Relaxed structures from a DFT study of the recoil ejection of SiH2 from the surface of Si(111), with one H on each top Si atom, then modified (added H: 3.5 per nm²)

They can include metastable forms, forms that only their symmetry keeps from distorting, and reference structures, such as a clean host or a free molecule. Many lattices were held, and may come from another functional. Learned potentials proposed many of the starting structures, and made any amorphous part.

A slab (22 H and 54 Si atoms), relaxed in r2SCAN with the first 27 atoms held:
76
Lattice="11.531 0 0 -5.7655 9.9861 0 0 0 24.8" pbc="T T F"
H 1.922 1.11 2
H 5.765 1.11 2
H 9.609 1.11 2
H 0 4.438 2
H 3.844 4.438 2
H 7.687 4.438 2
H -1.922 7.767 2
H 1.922 7.767 2
H 5.766 7.767 2
Si 1.922 1.11 3.496
Si 5.765 1.11 3.496
Si 9.609 1.11 3.496
Si 0 4.438 3.496
Si 3.844 4.438 3.496
Si 7.687 4.438 3.496
Si -1.922 7.767 3.496
Si 1.922 7.767 3.496
Si 5.766 7.767 3.496
Si 0 0 4.28
Si 3.844 0 4.28
Si 7.687 0 4.28
Si -1.922 3.329 4.28
Si 1.922 3.329 4.28
Si 5.766 3.329 4.28
Si -3.844 6.657 4.28
Si 0 6.657 4.28
Si 3.844 6.657 4.28
Si -0.003 0.005 6.63
Si 3.843 0.017 6.626
Si 7.689 0.005 6.631
Si 1.917 3.335 6.632
Si 5.768 3.335 6.632
Si 9.608 3.314 6.612
Si 3.843 6.644 6.645
Si -3.847 6.665 6.623
Si 0.002 6.665 6.623
Si -1.923 5.533 7.35
Si -0.004 2.228 7.422
Si 3.843 2.235 7.423
Si 7.69 2.228 7.422
Si 1.901 5.548 7.438
Si 5.785 5.548 7.438
Si -3.839 8.884 7.4
Si -0.006 8.885 7.4
Si 3.843 8.868 7.407
H -1.924 5.469 8.839
Si -3.859 8.919 9.741
Si 0.013 8.919 9.74
Si -0.017 2.217 9.774
Si 7.703 2.218 9.773
Si 3.842 2.257 9.775
Si 1.857 5.565 9.797
Si 5.828 5.564 9.796
Si 3.842 8.855 9.752
Si 1.912 1.132 10.507
Si 5.774 1.133 10.507
Si 9.609 1.072 10.528
Si 3.843 4.49 10.519
H -1.921 6.564 10.5
Si 1.905 7.787 10.534
Si 5.78 7.786 10.534
Si -1.923 8.034 10.669
Si 0.173 4.28 10.873
Si 7.513 4.28 10.873
Si -1.923 4.698 11.89
H 9.608 1.029 12.018
H 1.9 1.1 11.999
H 5.785 1.101 11.999
H 3.842 4.488 12.011
H 1.903 7.81 12.027
H 5.782 7.81 12.027
H 0.917 3.883 12.112
H 6.768 3.882 12.112
H -1.922 8.335 12.127
H -1.923 3.473 12.753
H -1.922 5.844 12.832
